Relaxed structures: amorphous Ti85Ge15 oxide

A learned potential made each cell by melting and quenching, and DFT then relaxed it at 0 K.

A cell of the glass, with its volume free (Ge5O66Ti28), relaxed in r2SCAN+rVV10:
99
Lattice="10.5171 0 0 0 10.5171 0 0 0 10.5171" pbc="T T T"
Ti 2.271 6.642 0.098
Ti 7.103 7.434 0.07
O 5.823 0.666 0.256
O 3.505 9.719 0.362
O 9.511 3.928 0.505
O 5.608 5.811 0.466
Ti 5.294 2.314 0.647
O 1.542 4.979 0.588
Ti 2.215 0.404 0.672
O 0.739 9.682 0.663
Ti 5.185 9.617 1.001
O 1.024 2.214 1.118
Ti 10.032 5.603 1.087
O 3.53 1.764 1.227
Ti 9.714 2.303 1.216
Ti 2.538 3.435 1.236
O 0.588 7.349 1.197
O 8.335 6.51 1.389
O 3.436 7.262 1.351
O 6.173 7.966 1.796
Ti 4.734 6.208 2.08
O 6.111 2.83 2.193
O 3.737 4.614 2.214
Ti 0.573 9.021 2.454
O 7.592 0.628 2.627
O 2.117 10.454 2.634
O 10.128 0.145 2.702
O 5.039 10.318 2.679
O 10.389 5.108 2.784
O 9.257 8.44 2.806
O 8.994 2.885 2.912
Ti 7.706 7.395 3.036
O 6.33 5.85 3.118
O 2.354 2.909 3.214
Ti 7.242 2.165 3.447
Ti 8.728 10.124 3.683
Ge 2.218 1.221 3.808
O 1.451 8.101 3.825
O 3.748 6.254 3.955
Ti 9.34 4.442 4.112
O 7.087 8.924 4.081
Ti 3.05 4.452 4.202
O 8.696 6.423 4.37
Ti 5.426 9.956 4.381
O 7.545 3.87 4.631
O 4.187 8.743 4.608
O 0.729 1.271 4.684
Ge 6.225 5 4.653
Ge 2.883 7.607 4.678
O 6.06 1.406 4.809
O 4.871 3.896 4.814
O 3.607 0.911 4.871
O 1.616 5.081 5.033
O 8.508 0.962 5.088
O 9.766 9.373 5.295
O 10.112 3.605 5.463
O 6.137 6.326 5.698
O 2.883 3.249 5.798
Ti 4.537 2.209 5.882
Ti 9.262 7.645 5.923
Ti 10.343 0.605 6.101
Ge 1.175 3.685 6.312
O 2.696 7.388 6.4
O 5.737 10.141 6.388
Ti 7.248 0.761 6.6
O 8.628 5.904 6.836
O 1.288 10.054 6.768
O 7.872 8.289 6.873
O 6.523 2.421 7.015
O 1.002 2.003 7.103
O 0.145 7.472 7.052
Ti 6.845 6.778 7.317
O 8.983 0.848 7.479
O 3.994 1.742 7.532
Ti 1.731 8.375 7.522
O 0.826 4.689 7.72
O 5.307 7.738 7.656
Ti 2.403 0.841 7.797
O 5.856 4.855 7.883
O 3.395 9.651 8.022
Ti 5.238 9.4 8.139
Ti 9.714 5.331 8.177
Ge 7.01 3.546 8.287
O 8.703 3.795 8.401
O 6.929 10.504 8.422
O 10.242 9.59 8.807
O 7.366 6.478 9.12
Ti 8.648 10.481 9.204
O 3.462 6.032 9.349
O 1.624 7.866 9.324
O 1.987 1.025 9.478
Ti 4.861 4.96 9.542
O 9.988 6.396 9.687
O 6.304 3.257 9.858
O 5.813 8.656 9.934
Ti 10.343 8.32 10.086
O 3.873 3.606 10.33
O 8.479 8.795 10.335
O 8.949 1.205 10.471

A cell of the glass, with its volume free (Ge5O66Ti28), relaxed in r2SCAN+rVV10:
99
Lattice="10.4342 0 0 0 10.4342 0 0 0 10.4342" pbc="T T T"
Ti 6.293 8.532 0
O 3.942 7.867 0.095
Ti 7.952 6.003 0.314
Ti 1.445 4.511 0.548
O 5.179 2.496 0.558
O 1.323 6.456 0.939
O 6.253 6.901 0.964
Ti 9.174 3.057 1.143
O 7.275 9.45 1.087
O 9.863 9.495 1.287
O 7.83 4.452 1.402
Ti 0.822 0.136 1.489
O 8.933 6.986 1.536
Ti 2.781 7.418 1.597
O 2.823 0.918 1.652
O 2.667 3.748 1.825
O 10.393 4.58 1.818
Ti 4.014 2.303 1.877
O 4.218 6.036 1.863
O 10.214 1.642 1.96
O 2.059 9.028 2.073
Ge 8.611 8.809 2.296
O 4.533 8.5 2.442
Ti 0.104 6.326 2.631
O 8.175 2.482 2.744
Ti 3.61 9.981 2.799
O 4.934 0.955 3.048
O 4.999 3.639 3.046
Ti 6.904 3.915 3.109
Ti 5.726 7.052 3.14
O 2.105 6.501 3.24
Ti 3.565 4.928 3.27
O 7.287 8.171 3.345
O 6.876 5.672 3.356
O 10.035 8.069 3.411
O 8.448 10.174 3.719
O 0.505 0.178 3.818
Ti 9.437 1.481 3.808
O 2.946 1.997 4.243
O 0.121 2.806 4.446
O 10.409 5.758 4.353
O 4.555 6.006 4.352
O 3.444 9.926 4.593
O 2.345 4.49 4.676
Ti 4.558 1.269 4.93
O 7.277 3.542 4.857
O 5.641 8.006 4.853
Ti 0.006 9.215 4.858
Ti 7.192 9.175 5.024
Ge 1.703 2.89 5.086
Ti 1.513 6.23 5.221
O 1.531 8.127 5.343
O 6.139 0.242 5.53
O 8.846 1.37 5.711
O 4.91 2.848 5.915
O 8.876 8.779 5.869
Ti 4.923 6.858 6.188
Ge 6.317 3.883 6.266
Ti 2.653 9.604 6.293
O 3.217 6.172 6.355
O 6.156 5.577 6.523
O 0.914 10.18 6.49
O 3.882 0.697 6.661
O 1.907 2.696 6.822
O 0.907 5.693 6.908
O 4.084 8.503 6.907
O 6.705 8.599 6.962
O 8.778 6.294 7.194
Ti 8.638 1.879 7.342
Ti 5.852 10.408 7.525
O 7.17 3.184 7.648
O 9.786 3.493 7.569
Ti 8.363 7.961 7.654
Ti 3.72 2.432 7.77
O 7.495 0.47 7.947
O 4.04 4.143 7.965
Ge 9.949 5.207 7.98
Ti 2.664 5.599 8.111
O 10.173 1.189 8.276
O 2.523 9.668 8.295
O 5.305 1.667 8.504
O 4.688 6.679 8.515
O 9.862 8.67 8.458
Ti 0.65 9.954 8.498
Ti 0.877 2.65 8.645
O 2.205 7.223 8.673
Ge 3.687 8.301 8.74
O 1.165 4.651 8.974
O 5.223 9.417 9.072
O 2.544 2.192 9.159
O 7.523 7.614 9.401
Ti 6.378 2.908 9.579
O 9.209 5.387 9.614
O 6.229 4.779 9.843
O 3.2 5.104 10.135
O 1.063 0.118 10.17
O 7.997 2.434 10.18
Ti 4.799 5.894 10.244
O 0.32 3.002 10.419

A cell of the glass, with its volume free (Ge5O66Ti28), relaxed in r2SCAN+rVV10:
99
Lattice="10.6619 0 0 0 10.6619 0 0 0 10.6619" pbc="T T T"
O 5.237 6.874 0.14
Ti 6.744 8.167 0.057
Ti 2.581 3.32 0.173
O 9.346 4.111 0.229
O 7.974 6.568 0.172
Ti 6.053 2.515 0.339
O 4.464 3.57 0.342
O 0.072 6.759 0.35
Ti 1.239 8.659 0.508
O 1.155 4.501 0.934
O 8.306 8.744 0.987
O 4.843 1.091 1.094
Ti 2.888 0.656 1.201
Ti 9.341 7.199 1.451
O 2.695 7.912 1.45
O 5.946 8.829 1.613
O 2.237 2.281 1.673
O 1.254 10.333 1.699
O 7.005 2.111 1.843
Ti 10.259 3.934 1.753
Ti 4.289 7.313 1.855
O 9.706 2.255 2.147
O 10.627 8.403 2.08
O 3.844 5.576 2.321
O 8.962 10.432 2.489
O 9.357 5.41 2.63
Ti 7.48 9.201 2.712
Ti 5.209 1.242 2.914
O 6.383 5.079 2.932
O 3.618 0.206 2.994
O 8.026 7.373 3.04
Ti 8.317 1.554 3.067
Ti 0.025 10.067 3.12
O 4.813 2.914 3.247
O 6.703 0.204 3.5
O 4.74 7.827 3.548
Ge 7.834 5.689 3.594
Ti 4.655 4.697 3.657
O 0.606 3.473 3.754
O 1.365 0.621 4.172
O 7.767 2.734 4.377
O 9.618 0.899 4.516
O 1.817 6.278 4.458
O 10.523 8.836 4.535
O 7.826 9.224 4.633
Ge 0.324 1.976 4.677
Ti 3.054 0.087 4.868
O 3.281 4.027 4.938
O 4.904 0.75 5.076
Ti 1.512 4.557 5.109
O 2.87 9.008 5.114
O 4.893 5.851 5.227
O 7.792 5.287 5.301
Ti 0.428 7.134 5.271
Ti 4.286 7.746 5.288
Ti 6.529 10.286 5.545
O 10.489 5.378 5.634
Ge 7.356 3.56 5.858
O 5.459 8.912 5.98
Ti 9.145 9.102 6.022
O 0.712 2.778 6.184
O 5.629 3.482 6.186
O 9.193 7.349 6.29
O 2.899 1.186 6.417
Ti 4.065 4.898 6.722
O 6.663 1.183 6.77
Ti 4.735 1.737 6.809
O 0.985 7.526 6.87
O 2.112 4.719 6.991
O 3.605 6.88 6.963
O 7.723 9.744 7.014
O 10.415 9.966 6.998
O 8.568 3.683 7.1
Ti 9.149 5.533 7.098
Ti 1.884 2.83 7.676
O 3.733 3.084 7.74
Ge 2.366 7.706 7.883
O 2.786 9.359 7.867
O 4.722 0.547 8.225
O 7.743 5.943 8.206
O 5.029 5.25 8.268
O 1.246 1.021 8.445
Ti 7.19 0.286 8.5
O 10.192 5.433 8.647
Ge 10.499 10.615 8.6
Ti 3.02 0.159 8.885
O 8.921 0.632 8.926
O 1.319 3.548 9.272
O 1.812 7.261 9.469
O 6.675 9.395 9.457
O 6.628 1.676 9.588
Ti 8.202 5.108 9.765
Ti 1.017 5.514 9.879
O 0.197 9.472 9.881
Ti 4.822 5.193 10.013
O 2.981 1.667 10.102
O 2.956 5.18 10.056
O 6.635 4.291 10.276
O 2.825 9.888 10.477

A cell of the glass, with its volume free (Ge5O66Ti28), relaxed in r2SCAN+rVV10:
99
Lattice="10.5017 0 0 0 10.5017 0 0 0 10.5017" pbc="T T T"
O 3.096 1.091 0.019
Ti 8.44 6.967 0.048
O 1.889 4.321 0.215
Ti 2.41 6.135 0.155
Ti 5.318 6.632 0.203
O 9.343 5.255 0.283
O 10.253 0.225 0.621
Ti 2.584 2.699 0.82
Ti 7.874 4.064 0.848
O 6.816 5.569 0.815
O 8.189 1.998 0.86
Ti 0.563 8.92 0.931
Ti 3.693 9.717 0.938
O 7.129 10.105 1.052
O 1.647 7.25 1.335
O 4.458 8.182 1.255
O 4.194 5.619 1.369
Ti 6.491 1.465 1.531
Ti 10.01 1.905 1.56
O 3.953 3.135 1.756
O 8.069 7.46 1.832
O 6.394 3.356 1.932
O 4.849 0.476 2.098
O 1.342 2.141 2.097
O 2.188 9.979 2.15
O 9.326 3.539 2.347
Ge 7.361 8.914 2.353
O 0.094 8.577 2.602
Ti 5.012 4.532 2.664
O 0.812 5.394 3.043
Ti 1.17 7.161 3.284
O 5.856 8.97 3.338
Ti 1.556 0.578 3.401
O 6.994 1.022 3.362
O 10.064 1.036 3.363
O 8.43 9.431 3.624
Ge 9.945 4.544 3.686
O 5.674 6.304 3.66
O 2.907 7.409 3.82
Ti 5.251 0.25 3.945
O 3.159 1.363 3.868
O 8.575 5.6 3.883
O 3.766 4.27 4.014
Ti 4.606 7.761 4.21
Ti 8.629 0.509 4.417
O 6.34 4.101 4.39
Ge 3.687 2.74 4.802
Ti 7.114 5.836 4.919
O 0.305 7.359 4.93
O 1.285 10.097 4.925
O 4.135 9.762 5.042
O 10.472 3.706 5.136
O 5.26 1.921 5.173
O 8.232 2.031 5.474
Ge 6.758 2.965 5.638
O 7.766 7.478 5.575
O 6.512 10.091 5.601
Ti 0.304 8.886 5.809
O 4.94 7.648 5.961
O 9.206 9.927 6.056
O 2.705 2.718 6.201
O 8.097 4.472 6.22
Ti 7.598 8.965 6.458
O 6.124 5.715 6.698
Ti 9.651 3.516 6.799
Ti 4.806 9.618 6.844
O 3.34 5.344 7.218
O 6.406 3.063 7.384
O 1.022 8.476 7.404
Ge 2.689 3.763 7.589
Ti 4.617 6.55 7.647
O 3.399 0.276 7.677
O 3.706 8.389 7.778
O 0.977 3.675 7.927
O 6.373 8.728 7.854
O 5.825 0.64 7.988
O 9.034 2.137 7.986
Ti 7.356 5.175 8.078
O 9.391 4.706 8.179
Ti 2.175 9.439 8.387
O 0.791 0.352 8.494
Ti 7.171 1.976 8.684
O 8.097 6.677 8.698
O 3.624 2.995 8.864
O 5.713 5.726 9.009
O 8.106 0.212 9.119
Ti 4.291 1.259 9.071
Ti 9.942 1.002 9.333
O 1.072 6.15 9.372
Ti 0.206 4.597 9.538
O 7.456 3.71 9.561
O 3.748 6.759 9.593
Ti 6.569 9.677 9.608
O 4.763 9.907 9.874
O 5.904 1.674 10.173
O 2.162 9.122 10.187
O 10.484 2.616 10.299
O 6.659 7.966 10.277
O 9.791 8.158 10.377

A cell of the glass, with its volume free (Ge5O66Ti28), relaxed in r2SCAN+rVV10:
99
Lattice="10.5347 0 0 0 10.5347 0 0 0 10.5347" pbc="T T T"
O 2.115 5.237 0.233
Ti 3.746 1.038 0.428
Ti 6.424 3.365 0.405
O 7.877 4.864 0.428
Ge 2.017 7.014 0.376
O 8.213 2.032 0.474
O 5.765 1.705 0.647
O 0.419 7.635 0.592
O 7.888 9.114 0.642
Ti 7.354 0.407 0.937
Ti 9.952 1.542 1.042
O 10.308 3.859 1.025
Ti 3.483 4.032 1.133
O 5.158 4.458 1.334
Ti 9.829 8.929 1.388
O 3.147 7.2 1.698
O 4.327 10.116 1.684
O 1.073 1.715 1.833
O 8.994 0.205 1.969
O 3.73 2.181 2.037
Ti 8.846 4.196 2.115
O 7.132 3.407 2.34
Ge 3.913 8.546 2.473
O 0.641 9.414 2.589
O 6.591 0.631 2.739
O 2.5 4.135 2.686
O 9.031 7.87 2.71
O 5.561 8.015 2.685
O 9.304 2.536 2.959
Ti 1.978 2.221 3.233
Ti 4.758 0.831 3.381
O 2.835 0.54 3.503
O 9.135 5.26 3.547
Ti 7.512 2.056 3.615
O 0.971 6.453 3.658
O 2.941 8.618 3.968
O 6.773 5.956 4.11
Ti 9.836 7.109 4.092
Ti 1.445 9.837 4.102
Ti 1.895 5.041 4.237
Ge 6.21 7.581 4.23
O 5.55 2.339 4.289
O 0.815 3.544 4.322
O 0.753 1.115 4.471
O 3.856 5.023 4.725
O 4.916 10.222 4.723
O 8.637 0.869 4.82
O 7.277 8.822 4.842
O 8.053 3.222 5.026
Ti 9.882 2.557 5.135
O 2.969 2.452 5.344
Ti 7.931 5.139 5.264
O 0.031 8.708 5.26
O 4.902 7.495 5.417
Ti 4.618 3.414 5.523
O 8.82 6.703 5.599
Ti 3.904 9.15 5.925
Ti 7.919 10.12 5.901
O 2.311 10.158 5.931
O 6.178 4.486 6.111
O 1.844 5.535 6.075
O 9.803 4.382 6.22
Ti 1.761 1.346 6.259
Ti 3.751 6.122 6.35
O 0.016 1.902 6.67
O 6.817 0.581 6.841
O 3.012 7.702 6.926
Ge 10.332 8.514 7.048
O 4.98 2.459 7.229
O 3.844 4.375 7.162
Ti 0.458 5.152 7.304
O 8.667 9.135 7.4
O 4.667 9.505 7.517
O 0.168 6.932 7.627
O 4.929 6.325 7.871
O 2.26 1.483 8.015
Ti 5.855 4.451 7.967
O 0.709 9.702 7.959
O 7.416 5.402 8.178
O 1.682 4.019 8.314
Ti 6.124 1.331 8.386
Ti 3.433 2.982 8.484
Ti 4.33 7.946 8.527
O 6.867 2.946 8.931
O 10.059 4.853 9.105
O 4.423 1.245 9.241
Ti 1.033 0.355 9.287
Ti 7.574 8.765 9.384
O 7.064 0.122 9.489
O 4.751 3.984 9.514
Ge 8.521 5.625 9.504
O 5.946 8.122 9.46
O 8.723 7.338 9.569
O 2.912 7.765 9.617
O 0.247 2.06 9.777
Ti 0.841 3.792 10.032
O 2.705 2.773 10.383
O 2.415 10.506 10.372
O 10.28 10.351 10.529

A cell of the glass, with its volume free (Ge5O66Ti28), relaxed in r2SCAN+rVV10:
99
Lattice="10.5335 0 0 0 10.5335 0 0 0 10.5335" pbc="T T T"
Ti 0.623 6.631 0.099
O 3.841 1.314 0.178
Ti 2.063 2.207 0.16
O 7.451 9.216 0.226
O 0.242 2.527 0.344
O 2.666 3.964 0.374
Ti 0.098 9.6 0.393
O 1.364 0.396 0.463
O 7.075 5.653 0.533
Ti 8.029 7.422 0.686
Ge 9.557 3.595 0.914
Ge 5.071 2.26 1.042
O 9.298 0.425 1.08
O 9.999 5.279 1.125
O 9.915 7.884 1.096
O 2.042 6.376 1.23
O 6.3 1.101 1.314
Ti 3.937 7.427 1.371
O 5.785 7.487 1.41
Ti 7.702 0.087 1.869
Ti 0.343 1.252 2.18
Ti 2.723 4.592 2.204
O 4.276 5.652 2.191
O 0.542 9.778 2.325
O 1.81 2.238 2.354
O 4.236 2.96 2.397
Ti 6.236 5.866 2.362
O 3.329 8.719 2.44
O 9.41 2.744 2.469
O 8.137 6.594 2.503
O 7.91 9.099 2.742
O 6.739 4.04 2.789
O 1.019 4.804 3.139
Ti 9.953 5.834 3.072
O 7.689 1.131 3.657
Ti 7.952 3.208 3.768
O 6.248 6.886 3.914
O 9.973 7.504 3.877
O 3.772 0.491 3.989
O 8.98 4.798 4.049
Ti 0.062 9.28 4.015
Ge 3.247 9.383 4.036
O 0.023 0.832 4.076
O 3.055 4.222 4.125
Ti 3.649 2.322 4.152
Ti 7.991 7.834 4.191
O 1.661 9.14 4.753
O 6.607 9.153 4.99
Ti 1.453 4.261 5.101
O 4.072 8.295 5.089
O 9.059 9.374 5.088
Ti 7.657 0.127 5.248
O 5.008 2.734 5.183
O 2.082 2.272 5.319
O 0.747 5.917 5.458
O 7.579 3.197 5.558
O 10.346 3.259 5.639
Ti 5.597 7.574 5.597
Ti 0.455 1.474 5.715
O 5.188 5.754 5.914
O 7.71 7.08 5.955
O 6.541 0.836 6.477
O 9.05 1.037 6.487
O 0.825 0.03 6.798
Ti 5.874 2.471 6.773
Ti 8.862 3.59 6.974
O 1.926 4.534 7.043
Ti 0.663 6.164 7.26
O 9.358 5.299 7.373
O 1.976 7.577 7.445
O 10.092 7.773 7.406
O 5.03 7.713 7.504
O 4.48 1.507 7.584
Ti 5.106 5.698 7.662
Ti 8.29 7.089 7.75
O 7.176 3.383 7.94
O 4.456 3.95 7.909
Ti 0.855 9.139 7.899
O 7.543 8.767 7.956
Ge 9.181 1.003 8.284
O 9.837 2.631 8.263
O 6.776 5.857 8.43
O 2.682 9.768 8.357
Ti 3.532 8.003 8.517
Ti 2.772 4.285 8.647
O 3.584 6.042 8.798
Ti 3.8 0.623 8.878
O 2.344 2.362 8.904
O 10.089 10.192 9.028
O 7.619 0.876 9.06
O 0.985 5.581 9.165
Ge 6.906 9.813 9.181
O 5.185 9.977 9.156
O 8.776 6.98 9.636
Ti 6.918 4.35 9.741
O 0.998 8.328 9.819
O 3.709 8.12 10.287
O 8.245 3.343 10.391
O 5.489 3.522 10.442
